Relaxed surfaces of BaZrAl2O6 (C2/c)

Miller indices refer to the conventional cell with roughly a = 10.4 Å, b = 9.6 Å, c = 5.6 Å, beta = 106.0°. A slab's termination, or an adsorbate's site, needn't be the most stable one. Unless it was free, the lattice is the bulk crystal's, which may come from another functional.

A (110) slab with F added as an adsorbate (8 Al, 4 Ba, 1 F, 24 O and 4 Zr atoms, net moment 1 μB), relaxed in r2SCAN with the first 27 atoms held:
41
Lattice="5.7481 0 0 1.2831 6.8645 0 0 0 27.9368" pbc="T T F"
Ba 5.956 1.475 6.627
O 2.471 0.485 6.758
O 1.871 3.671 7.134
O 4.866 3.883 7.109
Al 6.284 4.455 7.874
Al 3.381 3.747 8.004
O 6.238 6.204 8.144
Zr 3.057 0.324 8.529
O 3.678 2.199 8.808
O 3.263 5.25 9.115
O 1.154 0.997 9.438
O 0.785 4.042 9.684
Zr 1.526 6.113 10.063
Al 1.145 2.451 10.472
O 5.378 6.824 10.635
O 2.598 2.385 11.464
O 5.539 2.191 11.59
Ba 4.373 4.566 11.6
Al 4.002 1.336 11.734
O 1.964 5.799 11.987
O 3.784 0.861 13.45
Al 1.746 5.324 13.702
Ba 1.375 2.094 13.837
O 5.957 4.468 13.847
O 3.15 4.274 13.972
O 1.653 6.699 14.802
Al 4.603 4.208 14.965
Zr 4.253 0.716 15.433
O 4.876 2.591 15.551
O 4.56 5.66 15.988
O 2.447 1.303 16.469
Zr 2.667 6.278 16.735
O 2.152 4.326 16.986
O 5.324 0.333 17.284
Al 2.426 2.673 17.704
O 3.97 2.68 18.497
Al 5.26 1.53 18.623
O 0.989 2.439 18.669
Ba 5.626 4.895 18.746
O 3.064 5.833 18.669
F 4.946 0.419 19.894

A (110) slab with F added as an adsorbate (8 Al, 4 Ba, 1 F, 24 O and 4 Zr atoms, net moment 1 μB), relaxed in r2SCAN with the first 27 atoms held:
41
Lattice="5.7481 0 0 1.2831 6.8645 0 0 0 27.9368" pbc="T T F"
Ba 5.956 1.475 6.627
O 2.471 0.485 6.758
O 1.871 3.671 7.134
O 4.866 3.883 7.109
Al 6.284 4.455 7.874
Al 3.381 3.747 8.004
O 6.238 6.204 8.144
Zr 3.057 0.324 8.529
O 3.678 2.199 8.808
O 3.263 5.25 9.115
O 1.154 0.997 9.438
O 0.785 4.042 9.684
Zr 1.526 6.113 10.063
Al 1.145 2.451 10.472
O 5.378 6.824 10.635
O 2.598 2.385 11.464
O 5.539 2.191 11.59
Ba 4.373 4.566 11.6
Al 4.002 1.336 11.734
O 1.964 5.799 11.987
O 3.784 0.861 13.45
Al 1.746 5.324 13.702
Ba 1.375 2.094 13.837
O 5.957 4.468 13.847
O 3.15 4.274 13.972
O 1.653 6.699 14.802
Al 4.603 4.208 14.965
Zr 4.187 0.552 15.368
O 4.968 2.616 15.721
O 4.565 5.662 16.017
O 2.462 1.456 16.216
O 2.133 4.424 16.492
Zr 2.649 6.362 16.913
O 5.277 0.468 17.243
Al 2.381 2.899 17.421
Al 5.223 2.207 17.51
O 0.881 2.779 18.273
O 3.9 2.982 18.262
F 2.592 0.235 18.448
O 2.276 5.289 18.574
Ba 5.426 5.12 18.861

A (110) slab (8 Al, 4 Ba, 24 O and 4 Zr atoms), relaxed in r2SCAN with the first 27 atoms held:
40
Lattice="5.7481 0 0 1.2831 6.8645 0 0 0 27.9368" pbc="T T F"
Ba 5.956 1.475 6.627
O 2.471 0.485 6.758
O 1.871 3.671 7.134
O 4.866 3.883 7.109
Al 6.284 4.455 7.874
Al 3.381 3.747 8.004
O 6.238 6.204 8.144
Zr 3.057 0.324 8.529
O 3.678 2.199 8.808
O 3.263 5.25 9.115
O 1.154 0.997 9.438
O 0.785 4.042 9.684
Zr 1.526 6.113 10.063
Al 1.145 2.451 10.472
O 5.378 6.824 10.635
O 2.598 2.385 11.464
O 5.539 2.191 11.59
Ba 4.373 4.566 11.6
Al 4.002 1.336 11.734
O 1.964 5.799 11.987
O 3.784 0.861 13.45
Al 1.746 5.324 13.702
Ba 1.375 2.094 13.837
O 5.957 4.468 13.847
O 3.15 4.274 13.972
O 1.653 6.699 14.802
Al 4.603 4.208 14.965
Zr 4.222 0.546 15.374
O 4.963 2.619 15.753
O 4.593 5.663 15.999
O 2.485 1.41 16.322
O 2.068 4.462 16.633
Zr 2.691 6.337 16.909
O 5.259 0.456 17.293
Al 2.367 2.912 17.433
Al 5.212 2.205 17.564
O 0.882 2.774 18.329
O 3.877 2.988 18.304
O 3.28 6.176 18.68
Ba 5.542 5.183 18.812
